Relaxed structures from a DFT study of N on O's site in amorphous In-Zn oxide (In:Zn = 2:1)

They can include metastable forms and reference structures, such as a clean host or a free molecule. Learned potentials proposed many of the starting structures, and made any amorphous part.

A periodic cell (In48NO95Zn24, charge +1), relaxed in r2SCAN:
168
Lattice="13.0218 0 0 0 13.0218 0 0 0 13.0218" pbc="T T T"
Zn 5.654 10.88 0.034
O 3.682 4.766 0.209
O 2.714 1.138 0.333
In 0.04 7.592 0.366
O 2.186 7.628 0.512
O 2.616 10.904 0.484
O 10.951 7.984 0.561
O 5.106 2.091 0.664
Zn 9.942 6.291 0.848
Zn 3.382 9.173 0.804
O 0.41 12.785 0.8
Zn 12.878 4.656 0.863
Zn 7.243 8.734 0.936
In 6.975 2.833 1.018
In 5.731 5.95 0.987
O 6.492 12.348 1.022
O 10.905 4.353 1.116
In 3.238 3.013 1.203
O 0.98 3.178 1.328
O 5.289 9.371 1.279
In 8.491 11.799 1.33
O 10.243 0.086 1.393
O 7.678 6.887 1.444
O 11.655 10.384 1.41
In 2.442 12.54 1.759
O 8.56 9.785 2.01
O 0.401 6.298 2.091
In 12.107 12.174 2.291
In 10.545 8.909 2.428
O 6.187 4.343 2.483
O 4.486 6.689 2.645
In 2.4 6.811 2.559
O 7.46 1.753 2.77
O 10.4 6.517 2.833
O 2.803 8.958 2.778
O 2.924 4.258 2.953
O 3.862 0.19 3.073
Zn 9.406 0.865 3.115
In 5.965 12.802 3.062
In 10.5 4.26 3.168
O 1.028 11.653 3.151
In 4.892 8.83 3.304
O 8.142 12.3 3.382
In 8.351 6.779 3.541
O 12.283 8.747 3.717
O 1.032 1.39 3.783
In 1.202 3.443 3.806
In 1.15 9.715 3.807
O 5.825 10.69 3.825
In 4.684 4.882 3.853
O 10.416 2.338 3.978
O 8.647 4.77 4.03
In 12.499 6.653 3.981
O 6.822 8.112 3.994
O 11.213 12.823 3.993
In 7.893 10.174 4.134
In 7.279 3.224 4.221
O 12.385 4.541 4.153
O 9.459 8.656 4.256
Zn 12.24 1.377 4.437
Zn 2.408 0.098 4.545
O 1.535 7.265 4.571
O 5.389 3.351 5.244
O 5.922 12.953 5.252
O 4.855 6.099 5.503
O 4.364 8.771 5.453
O 2.07 10.247 5.624
O 9.003 11.232 5.631
Zn 10.864 11.877 5.634
O 8.089 2.007 5.733
In 10.967 8.789 5.679
N 2.867 11.535 5.701
Zn 7.839 13.002 5.739
O 1.586 4.111 5.758
In 4.944 10.954 5.8
Zn 4.982 1.495 5.94
O 11.537 6.768 5.901
In 6.208 7.743 5.993
O 12.126 10.435 5.978
O 3.096 1.158 6.112
In 10.146 2.346 6.203
O 12.331 2.383 6.156
In 2.749 7.654 6.233
In 12.634 4.551 6.5
O 7.908 6.581 6.465
O 6.717 9.795 6.523
O 10.743 0.342 6.83
Zn 2.144 2.629 6.842
Zn 9.806 6.301 6.819
O 10.517 4.379 6.941
In 4.814 4.705 7.017
In 0.758 10.416 7.234
O 9.743 8.764 7.393
Zn 2.852 12.691 7.417
Zn 12.699 0.979 7.46
In 8.427 10.538 7.542
Zn 7.37 2.595 7.573
O 3.16 6.117 7.646
O 7.931 12.674 7.708
O 5.799 1.493 7.751
O 0.864 12.43 7.839
O 1.982 8.773 8.004
O 3.637 3.366 8.055
O 6.563 4.351 8.112
O 5.634 7.559 8.107
O 4.768 11.176 8.068
O 9.193 2.268 8.199
O 0.343 5.162 8.342
O 1.137 2.214 8.5
In 7.311 6.28 8.514
Zn 5.742 9.491 8.513
In 9.762 0.214 8.739
In 6.154 12.688 8.839
O 9.419 6.18 8.908
In 9.774 4.106 8.976
O 12.598 10.233 8.985
In 2.248 4.569 9.075
In 10.836 9.128 9.094
O 9.797 11.048 9.133
O 3.557 0.107 9.217
Zn 4.863 2.252 9.228
In 3.709 7.36 9.227
O 11.753 0.824 9.291
O 7.046 10.668 9.35
O 12.098 7.614 9.819
In 0.002 12.216 9.813
Zn 2.391 1.485 9.894
In 0.832 8.826 10.01
In 3.696 11.118 10.041
In 12.736 2.494 10.16
O 4.489 9.08 10.152
O 3.917 5.417 10.3
In 12.754 5.696 10.315
O 11.313 4.063 10.365
O 1.905 7.116 10.446
O 6.214 1.049 10.498
O 7.272 6.894 10.544
O 1.685 10.843 10.508
O 8.498 3.637 10.581
O 9.099 0.312 10.736
O 1.124 3.98 10.762
Zn 9.352 7.067 10.755
O 3.879 2.451 10.895
O 9.768 8.945 10.932
In 8.402 10.673 10.866
O 0.949 0.816 11.008
Zn 7.9 1.824 11.052
Zn 5.973 8.216 11.327
Zn 7.62 5.162 11.435
Zn 4.682 4.087 11.596
O 11.968 11.722 11.621
O 4.713 11.851 11.687
In 4.681 0.841 12.093
O 9.442 5.698 12.133
In 2.991 6.349 12.076
O 0.057 9.226 12.089
O 11.678 2.013 12.191
In 10.148 3.629 12.238
O 7.022 9.634 12.192
In 10.5 0.217 12.285
O 12.881 5.844 12.383
In 11.02 9.851 12.442
O 4.889 7.193 12.538
In 0.863 11.142 12.493
O 9.422 11.281 12.548
O 6.358 4.418 12.618
O 8.635 2.263 12.911
In 0.648 1.632 12.954

A periodic cell (In48NO95Zn24, charge +1), relaxed in HSE06:
168
Lattice="13.0218 0 0 0 13.0218 0 0 0 13.0218" pbc="T T T"
Zn 5.655 10.888 0.031
O 3.643 4.769 0.213
O 2.702 1.131 0.34
In 0.078 7.607 0.344
O 2.196 7.649 0.528
O 2.587 10.916 0.49
O 5.094 2.097 0.629
O 11.009 7.994 0.564
Zn 10.115 6.253 0.817
Zn 3.37 9.206 0.838
O 0.389 12.781 0.784
Zn 12.918 4.669 0.856
Zn 7.212 8.745 0.95
In 6.942 2.851 1.032
In 5.683 5.946 0.995
O 6.511 12.319 1.042
O 10.944 4.338 1.122
In 3.23 3.001 1.196
O 0.992 3.172 1.295
O 5.268 9.385 1.31
In 8.509 11.785 1.315
O 10.231 0.087 1.357
O 11.598 10.403 1.413
O 7.565 6.902 1.458
In 2.424 12.545 1.753
O 8.57 9.778 1.997
O 0.419 6.321 2.094
In 12.092 12.178 2.272
In 10.562 8.896 2.425
O 6.167 4.347 2.486
In 2.383 6.881 2.586
O 4.439 6.671 2.666
O 7.474 1.782 2.766
O 10.389 6.522 2.807
O 2.802 8.987 2.817
O 2.97 4.118 2.989
O 3.874 0.135 3.051
Zn 9.389 0.893 3.072
O 1.006 11.661 3.122
In 5.966 12.744 3.067
In 10.511 4.271 3.175
In 4.9 8.812 3.329
O 8.142 12.293 3.357
In 8.329 6.777 3.466
O 12.312 8.741 3.699
O 1.03 1.398 3.794
In 1.213 3.435 3.832
In 1.141 9.755 3.813
In 4.678 4.859 3.861
O 5.843 10.658 3.859
O 10.411 2.355 3.973
O 8.644 4.786 3.997
In 12.523 6.659 3.994
O 6.832 8.106 4.024
O 11.205 12.828 3.967
O 12.398 4.553 4.142
In 7.912 10.171 4.101
In 7.294 3.233 4.219
O 9.471 8.661 4.23
Zn 12.23 1.377 4.423
Zn 2.454 0.115 4.544
O 1.544 7.246 4.595
O 5.421 3.345 5.249
O 5.919 12.932 5.244
O 4.91 6.064 5.499
O 4.356 8.745 5.472
O 2.053 10.3 5.621
O 8.968 11.214 5.627
Zn 10.83 11.881 5.606
O 8.097 2.013 5.728
In 10.938 8.779 5.678
N 2.882 11.526 5.697
Zn 7.825 13.001 5.749
O 1.565 4.101 5.772
In 4.945 10.936 5.815
Zn 5.003 1.492 5.937
O 11.512 6.778 5.874
In 6.214 7.73 6.013
O 12.092 10.423 5.955
O 3.114 1.168 6.115
In 10.144 2.334 6.204
O 12.313 2.372 6.151
In 2.716 7.684 6.264
In 12.635 4.518 6.514
O 7.913 6.595 6.51
O 6.685 9.779 6.59
O 10.729 0.333 6.829
Zn 9.804 6.264 6.812
Zn 2.157 2.628 6.854
O 10.531 4.361 6.949
In 4.833 4.709 7.021
In 0.708 10.427 7.213
O 9.758 8.797 7.407
Zn 2.849 12.692 7.41
Zn 12.689 0.976 7.462
In 8.425 10.538 7.548
Zn 7.372 2.602 7.569
O 3.179 6.151 7.651
O 7.945 12.667 7.716
O 5.813 1.479 7.756
O 0.857 12.42 7.828
O 1.893 8.792 7.954
O 3.633 3.397 8.055
O 6.567 4.357 8.112
O 5.652 7.538 8.13
O 4.774 11.213 8.091
O 9.2 2.27 8.193
O 0.347 5.186 8.328
O 1.117 2.216 8.493
In 7.325 6.269 8.53
Zn 5.745 9.501 8.512
In 9.767 0.212 8.744
In 6.185 12.685 8.848
O 9.427 6.154 8.917
In 9.776 4.09 8.987
O 12.589 10.246 8.991
In 2.244 4.599 9.06
In 10.845 9.136 9.104
O 3.528 0.121 9.223
Zn 4.831 2.216 9.206
O 9.78 11.042 9.15
O 11.761 0.815 9.287
In 3.768 7.328 9.258
O 7.054 10.676 9.365
O 12.12 7.618 9.811
In 0.012 12.22 9.802
Zn 2.366 1.499 9.898
In 0.841 8.833 9.98
In 3.702 11.137 10.038
O 4.496 9.089 10.128
In 12.73 2.491 10.159
O 3.896 5.416 10.31
In 12.74 5.691 10.302
O 11.316 4.056 10.363
O 6.221 1.022 10.505
O 1.959 7.177 10.454
O 1.692 10.852 10.493
O 8.507 3.643 10.586
O 7.285 6.878 10.553
O 9.15 0.375 10.735
O 1.11 3.994 10.72
Zn 9.354 7.044 10.758
O 3.881 2.443 10.885
O 9.793 8.925 10.94
In 8.403 10.608 10.868
O 0.929 0.828 11.011
Zn 7.899 1.829 11.071
Zn 5.973 8.201 11.33
Zn 7.631 5.151 11.475
Zn 4.654 4.085 11.611
O 11.979 11.72 11.609
O 4.677 11.858 11.704
In 4.672 0.844 12.074
In 2.988 6.367 12.087
O 0.063 9.244 12.084
O 11.673 2.011 12.19
In 10.143 3.608 12.245
O 9.465 5.683 12.152
O 7.008 9.627 12.194
In 10.527 0.197 12.263
O 12.907 5.863 12.369
In 11.034 9.858 12.443
O 4.877 7.189 12.537
In 0.871 11.153 12.467
O 9.422 11.273 12.518
O 6.329 4.433 12.628
O 8.599 2.32 12.93
In 0.64 1.624 12.958

A periodic cell (In48NO95Zn24, net moment 1 μB), relaxed in r2SCAN:
168
Lattice="13.0218 0 0 0 13.0218 0 0 0 13.0218" pbc="T T T"
O 3.639 4.816 0.168
O 2.655 1.123 0.319
In 13.007 7.58 0.29
O 2.194 7.677 0.421
O 5.076 2.037 0.596
O 10.882 8.021 0.567
O 2.51 10.972 0.613
Zn 12.785 4.662 0.787
Zn 9.83 6.337 0.851
Zn 3.256 9.271 0.926
O 0.335 12.86 0.912
In 6.949 2.763 0.969
In 5.821 5.92 1.006
Zn 7.239 8.737 0.967
O 6.427 12.303 1.032
In 3.211 3.015 1.083
O 10.805 4.369 1.098
O 0.941 3.23 1.262
O 5.209 9.37 1.266
O 10.175 0.082 1.427
In 8.433 11.778 1.365
O 7.739 6.894 1.488
O 11.634 10.411 1.45
In 2.371 12.634 1.831
O 0.348 6.282 1.929
O 8.545 9.778 2.067
In 2.41 6.726 2.352
In 12.046 12.181 2.37
O 6.186 4.296 2.46
In 10.569 8.894 2.47
O 4.506 6.657 2.599
O 7.462 1.75 2.743
O 10.408 6.526 2.849
O 2.998 4.066 2.896
O 2.704 8.873 2.896
Zn 9.366 0.873 3.133
In 5.905 12.741 3.078
O 3.81 0.127 3.181
In 10.47 4.282 3.154
In 4.865 8.815 3.283
O 1.009 11.7 3.292
O 8.072 12.295 3.409
In 8.415 6.822 3.658
O 12.375 8.682 3.68
O 1.013 1.431 3.8
In 1.241 3.499 3.82
In 4.658 4.846 3.807
In 12.593 6.594 3.901
O 5.769 10.675 3.854
O 10.368 2.372 3.984
O 8.624 4.782 4.041
O 6.83 8.128 3.977
O 11.159 12.899 4.027
O 12.375 4.494 4.107
In 1.168 9.806 4.054
In 7.269 3.224 4.19
In 7.89 10.171 4.197
O 1.709 6.425 4.298
O 9.547 8.7 4.332
Zn 12.214 1.46 4.431
Zn 2.292 0.04 4.605
O 5.368 3.359 5.242
O 5.881 12.939 5.27
O 4.328 8.778 5.409
O 4.777 6.102 5.46
O 9.026 11.293 5.632
O 8.049 2.006 5.717
In 11.234 8.816 5.659
Zn 10.911 11.894 5.667
Zn 7.816 12.999 5.734
O 1.577 4.051 5.805
In 2.804 7.304 5.831
In 4.867 10.964 5.818
Zn 4.957 1.495 5.921
O 11.619 6.735 5.851
O 1.352 8.818 5.877
O 12.295 10.57 5.866
N 2.726 11.481 5.859
In 6.186 7.791 5.967
O 3.056 1.1 6.13
In 10.112 2.376 6.196
O 12.294 2.414 6.181
O 7.935 6.662 6.392
In 12.611 4.589 6.475
O 6.757 9.826 6.459
O 10.717 0.377 6.833
Zn 9.859 6.418 6.809
Zn 2.1 2.593 6.89
O 10.48 4.421 6.914
In 4.792 4.724 7.017
In 1.048 10.458 7.175
O 9.897 8.791 7.318
Zn 12.662 0.988 7.465
Zn 7.327 2.599 7.549
In 8.474 10.539 7.512
Zn 2.849 12.745 7.512
O 3.11 6.198 7.609
O 5.755 1.499 7.745
O 7.913 12.684 7.709
O 0.868 12.505 7.872
O 3.614 3.389 8.044
O 6.583 4.402 8.027
O 5.634 7.588 8.044
O 4.812 11.193 8.043
O 9.149 2.293 8.185
O 0.342 5.196 8.312
In 7.323 6.325 8.448
O 1.132 2.232 8.544
Zn 5.777 9.499 8.53
O 2.403 9.409 8.634
In 9.739 0.24 8.728
In 6.147 12.674 8.847
In 9.74 4.143 8.935
O 9.43 6.232 8.865
O 12.681 10.274 8.882
In 2.247 4.625 9.082
In 3.614 7.559 9.103
In 10.911 9.194 9.068
O 9.832 11.074 9.098
Zn 4.789 2.21 9.221
O 3.549 0.093 9.277
O 11.715 0.857 9.3
O 7.106 10.645 9.316
O 12.162 7.697 9.809
In 12.976 12.232 9.82
Zn 2.343 1.462 9.942
In 3.562 10.972 9.943
In 0.851 8.971 10.116
In 12.705 2.541 10.156
O 3.941 5.456 10.236
O 4.628 9.048 10.206
O 11.276 4.097 10.318
In 12.737 5.748 10.265
O 1.901 7.173 10.438
O 6.18 1.029 10.489
O 8.462 3.654 10.544
O 7.299 6.905 10.48
O 9.029 0.266 10.716
O 1.088 4.051 10.749
Zn 9.355 7.107 10.73
O 1.59 11.039 10.696
O 3.844 2.447 10.901
O 9.79 8.986 10.895
In 8.422 10.716 10.854
O 0.867 0.889 11.037
Zn 7.866 1.832 11.001
Zn 6.056 8.22 11.315
Zn 7.569 5.182 11.391
Zn 4.653 4.108 11.562
O 4.641 11.769 11.609
O 11.891 11.776 11.656
In 4.619 0.761 12.043
In 3.141 6.467 11.992
O 9.374 5.732 12.108
O 0.014 9.285 12.142
O 11.598 2.051 12.19
In 10.102 3.68 12.199
O 7.06 9.646 12.226
In 10.398 0.273 12.319
O 12.617 5.862 12.319
O 5.052 7.136 12.535
In 10.965 9.885 12.48
O 6.351 4.377 12.595
In 0.759 11.227 12.605
O 9.373 11.304 12.579
O 8.627 2.223 12.85
In 0.562 1.663 12.97
Zn 5.608 10.848 12.998

A periodic cell (In48NO95Zn24, net moment 1 μB), relaxed in HSE06:
168
Lattice="13.0218 0 0 0 13.0218 0 0 0 13.0218" pbc="T T T"
O 3.603 4.818 0.174
O 2.646 1.119 0.336
In 0.019 7.588 0.269
O 2.198 7.691 0.429
O 5.065 2.05 0.569
O 10.933 8.029 0.56
O 2.488 10.965 0.616
Zn 12.816 4.675 0.787
Zn 9.977 6.3 0.813
Zn 3.271 9.283 0.938
O 0.326 12.847 0.902
In 6.915 2.794 0.986
In 5.775 5.928 1.008
Zn 7.216 8.751 0.966
In 3.201 3.01 1.084
O 10.839 4.352 1.101
O 6.45 12.282 1.054
O 0.953 3.224 1.231
O 5.21 9.391 1.301
In 8.455 11.773 1.348
O 10.174 0.078 1.39
O 7.654 6.908 1.477
O 11.595 10.418 1.454
In 2.364 12.62 1.822
O 0.359 6.311 1.931
O 8.556 9.777 2.049
In 2.4 6.787 2.367
In 12.047 12.174 2.359
O 6.168 4.314 2.469
In 10.586 8.878 2.46
O 4.477 6.647 2.612
O 7.491 1.8 2.738
O 10.39 6.527 2.807
O 3.024 3.958 2.939
O 2.721 8.892 2.911
Zn 9.359 0.902 3.086
In 5.907 12.68 3.084
O 3.82 0.069 3.155
In 10.476 4.286 3.154
In 4.886 8.804 3.304
O 0.997 11.677 3.269
O 8.078 12.298 3.384
In 8.386 6.818 3.542
O 12.382 8.664 3.675
O 1.005 1.43 3.805
In 1.244 3.482 3.841
In 4.643 4.834 3.813
In 12.616 6.589 3.914
O 5.809 10.647 3.894
O 10.367 2.384 3.981
O 8.624 4.804 4.012
O 6.847 8.12 4.009
In 1.156 9.8 4.037
O 11.159 12.892 4.004
O 12.384 4.501 4.084
In 7.279 3.242 4.192
In 7.923 10.169 4.155
O 1.724 6.44 4.302
O 9.555 8.697 4.298
Zn 12.201 1.454 4.426
Zn 2.329 0.051 4.593
O 5.392 3.367 5.246
O 5.88 12.929 5.259
O 4.354 8.762 5.412
O 4.769 6.088 5.461
O 8.995 11.271 5.627
Zn 10.892 11.889 5.648
O 8.056 2.02 5.714
In 11.203 8.802 5.651
Zn 7.806 13.003 5.74
O 1.542 4.045 5.811
O 11.597 6.734 5.83
In 2.818 7.32 5.83
In 4.884 10.954 5.842
Zn 4.968 1.495 5.921
O 1.391 8.853 5.857
O 12.266 10.541 5.876
N 2.759 11.48 5.856
In 6.202 7.782 5.993
O 3.067 1.101 6.138
In 10.109 2.364 6.2
O 12.273 2.405 6.178
In 12.601 4.566 6.49
O 7.912 6.652 6.465
O 6.721 9.809 6.553
O 10.706 0.365 6.834
Zn 9.836 6.384 6.807
Zn 2.108 2.598 6.898
O 10.487 4.407 6.925
In 4.795 4.734 7.021
In 1.039 10.455 7.169
O 9.9 8.811 7.326
Zn 12.654 0.982 7.471
Zn 7.328 2.61 7.546
In 8.473 10.541 7.518
Zn 2.84 12.769 7.536
O 3.106 6.232 7.609
O 5.765 1.491 7.75
O 7.927 12.68 7.713
O 0.865 12.481 7.859
O 3.6 3.422 8.047
O 6.56 4.401 8.045
O 5.622 7.573 8.063
O 4.808 11.241 8.066
O 9.156 2.294 8.18
O 0.339 5.213 8.303
O 1.103 2.208 8.529
In 7.305 6.311 8.483
Zn 5.781 9.517 8.519
O 2.392 9.425 8.63
In 9.744 0.237 8.734
In 9.741 4.128 8.946
O 9.418 6.202 8.877
O 12.68 10.275 8.887
In 6.176 12.679 8.854
In 2.247 4.675 9.072
In 3.608 7.59 9.1
In 10.92 9.196 9.064
O 9.817 11.062 9.11
Zn 4.769 2.195 9.203
O 3.524 0.115 9.306
O 11.723 0.838 9.303
O 7.108 10.666 9.334
O 12.176 7.696 9.798
In 12.993 12.23 9.81
In 3.569 10.996 9.949
Zn 2.322 1.496 9.954
In 0.851 8.979 10.107
In 12.701 2.533 10.152
O 3.917 5.472 10.245
O 4.627 9.073 10.188
O 11.279 4.081 10.319
In 12.719 5.739 10.254
O 1.925 7.215 10.448
O 6.188 1.011 10.493
O 8.468 3.655 10.546
O 7.3 6.892 10.501
O 9.079 0.323 10.721
O 1.079 4.054 10.703
Zn 9.352 7.085 10.725
O 1.595 11.047 10.687
O 3.851 2.45 10.892
O 9.814 8.966 10.897
In 8.423 10.645 10.855
O 0.851 0.902 11.046
Zn 7.868 1.833 11.027
Zn 6.03 8.205 11.31
Zn 7.586 5.167 11.427
Zn 4.625 4.119 11.57
O 4.609 11.787 11.635
O 11.908 11.764 11.647
In 4.613 0.776 12.023
In 3.127 6.473 11.996
O 9.402 5.712 12.115
O 0.021 9.296 12.137
O 11.594 2.041 12.195
In 10.098 3.651 12.208
O 7.042 9.637 12.218
In 10.438 0.241 12.293
O 12.654 5.874 12.308
In 10.98 9.885 12.477
O 9.375 11.288 12.549
O 6.32 4.405 12.606
O 5.013 7.158 12.552
In 0.772 11.231 12.586
O 8.583 2.286 12.874
In 0.557 1.651 12.978
Zn 5.617 10.864 12.994

A periodic cell (In48NO95Zn24, charge -1), relaxed in r2SCAN:
168
Lattice="13.0218 0 0 0 13.0218 0 0 0 13.0218" pbc="T T T"
O 3.653 4.813 0.201
O 2.659 1.119 0.327
In 13.004 7.613 0.287
O 2.206 7.736 0.413
O 5.104 2.036 0.575
O 10.877 8.04 0.562
O 2.51 11.037 0.592
Zn 12.804 4.681 0.792
Zn 9.858 6.341 0.838
In 6.984 2.759 0.944
O 0.29 12.897 0.885
In 5.832 5.908 1.014
Zn 7.241 8.755 0.971
Zn 3.242 9.35 0.952
In 3.227 2.995 1.104
O 10.818 4.361 1.09
O 6.41 12.287 1.053
O 0.964 3.251 1.232
O 5.203 9.38 1.271
O 10.156 0.09 1.432
O 11.562 10.433 1.444
In 8.426 11.786 1.408
O 7.739 6.906 1.478
O 0.364 6.32 1.917
In 2.305 12.664 1.863
O 8.529 9.786 2.106
In 2.408 6.827 2.346
In 12.031 12.18 2.367
O 6.195 4.301 2.463
In 10.599 8.892 2.495
O 4.494 6.641 2.596
O 7.637 1.861 2.697
O 10.427 6.536 2.819
O 2.718 8.924 2.926
O 3.068 3.884 2.973
Zn 9.392 0.915 3.126
In 5.831 12.634 3.098
O 3.785 0.115 3.182
In 10.5 4.309 3.154
O 0.941 11.677 3.216
In 4.869 8.771 3.285
O 8.006 12.324 3.448
In 8.439 6.836 3.633
O 12.422 8.706 3.691
O 1.016 1.441 3.803
In 4.658 4.835 3.813
In 1.266 3.513 3.883
In 12.655 6.625 3.911
O 5.734 10.621 3.886
O 10.413 2.409 3.997
O 6.825 8.093 3.982
O 11.134 12.924 4.017
O 12.406 4.526 4.089
O 8.657 4.812 4.054
In 7.302 3.253 4.183
In 1.317 9.934 4.245
In 7.875 10.137 4.239
O 1.772 6.348 4.26
O 9.568 8.676 4.348
Zn 12.222 1.472 4.426
Zn 2.302 0.061 4.661
O 5.42 3.366 5.251
O 5.833 12.905 5.274
O 4.303 8.708 5.422
O 4.767 6.072 5.478
O 9.054 11.274 5.616
O 8.063 1.996 5.695
In 11.321 8.809 5.651
Zn 10.928 11.897 5.654
Zn 7.792 12.978 5.675
O 11.632 6.707 5.848
In 4.713 10.904 5.803
N 2.584 11.384 5.758
Zn 4.956 1.497 5.9
O 1.56 4.121 5.857
In 2.764 7.243 5.864
O 1.212 8.646 5.941
O 12.321 10.592 5.874
In 6.175 7.762 5.976
O 3.062 1.216 6.118
In 10.12 2.386 6.191
O 12.304 2.439 6.188
O 7.926 6.654 6.427
O 6.788 9.787 6.424
In 12.589 4.63 6.496
O 10.725 0.386 6.815
Zn 9.858 6.473 6.824
Zn 2.107 2.648 6.912
O 10.464 4.435 6.923
In 4.811 4.701 7.033
In 1.088 10.422 7.177
O 9.944 8.755 7.297
Zn 2.779 12.749 7.379
Zn 12.662 0.998 7.454
Zn 7.335 2.589 7.522
In 8.48 10.52 7.485
O 5.763 1.504 7.728
O 3.121 6.172 7.65
O 7.909 12.67 7.664
O 0.835 12.515 7.877
O 6.601 4.39 8.048
O 4.817 11.129 8.002
O 3.631 3.402 8.092
O 5.632 7.573 8.061
O 9.15 2.291 8.18
O 0.339 5.203 8.345
In 7.327 6.319 8.467
Zn 5.795 9.477 8.532
O 1.137 2.256 8.559
In 9.731 0.233 8.694
O 2.415 9.391 8.655
In 6.123 12.66 8.778
In 9.733 4.148 8.93
O 9.438 6.243 8.886
O 12.693 10.254 8.878
In 2.245 4.616 9.123
In 3.619 7.551 9.125
In 10.917 9.187 9.063
O 9.839 11.066 9.059
O 3.547 0.057 9.173
Zn 4.798 2.192 9.221
O 11.698 0.867 9.292
O 7.11 10.649 9.299
In 12.951 12.224 9.799
Zn 2.349 1.396 9.895
O 12.156 7.702 9.853
In 3.557 10.973 9.902
In 0.854 8.974 10.138
In 12.705 2.537 10.15
O 4.637 9.047 10.215
O 11.27 4.095 10.316
O 3.937 5.442 10.282
In 12.729 5.748 10.286
O 6.17 1.006 10.457
O 8.454 3.651 10.534
O 7.303 6.909 10.493
O 1.909 7.178 10.469
O 9.009 0.223 10.684
Zn 9.356 7.124 10.742
O 1.588 11.049 10.682
O 1.071 4.048 10.786
In 8.422 10.767 10.84
O 3.831 2.414 10.899
O 9.779 9.011 10.888
O 0.874 0.875 11.024
Zn 7.859 1.816 10.951
Zn 6.062 8.229 11.325
Zn 7.571 5.181 11.389
Zn 4.639 4.075 11.585
O 4.637 11.764 11.582
O 11.864 11.786 11.638
In 4.616 0.746 12.046
In 3.158 6.475 12.023
O 9.378 5.729 12.106
O 11.596 2.047 12.174
In 10.11 3.675 12.19
O 0.01 9.324 12.156
O 7.065 9.659 12.223
In 10.363 0.291 12.321
O 12.604 5.887 12.333
O 5.075 7.129 12.546
In 10.945 9.907 12.48
O 6.363 4.365 12.595
In 0.757 11.278 12.583
O 9.342 11.324 12.594
O 8.649 2.18 12.793
In 0.576 1.692 12.943
Zn 5.605 10.848 12.979
